Relaxed crystal structures

Li2SrNb2O7 (Cmcm), relaxed in r2SCAN:
{"group": "Cmcm", "cell": {"a": 17.985, "b": 5.601, "c": 5.588}, "sites": [["Li", "8e", 0.2383, 0, 0], ["Sr", "4c", 0, 0.2445, 0.25], ["Nb", "8g", 0.1161, 0.7457, 0.25], ["O", "4c", 0, 0.7951, 0.25], ["O", "8e", 0.1168, 0, 0], ["O", "8e", 0.4046, 0, 0], ["O", "8g", 0.219, 0.7184, 0.25]]}
